Relaxed structures from a DFT study of gaseous HfI; name: hafnium monoiodide

They can include metastable forms and fragments. An ion may have rearranged or come apart. Learned potentials proposed many of the starting structures.

The neutral form of HfI (1 Hf and 1 I atoms, doublet), relaxed in ωB97X-D3(BJ):
2
pbc="F F F"
Hf 0.822 1.023 0.159
I -0.822 -1.023 -0.159

The cation of HfI (1 Hf and 1 I atoms, charge +1, singlet), relaxed in ωB97X-D3(BJ):
2
pbc="F F F"
Hf 0.801 0.962 0.158
I -0.801 -0.962 -0.158

The anion of HfI (1 Hf and 1 I atoms, charge -1, triplet), relaxed in ωB97X-D3(BJ):
2
pbc="F F F"
Hf 0.886 1.079 0.126
I -0.886 -1.079 -0.126
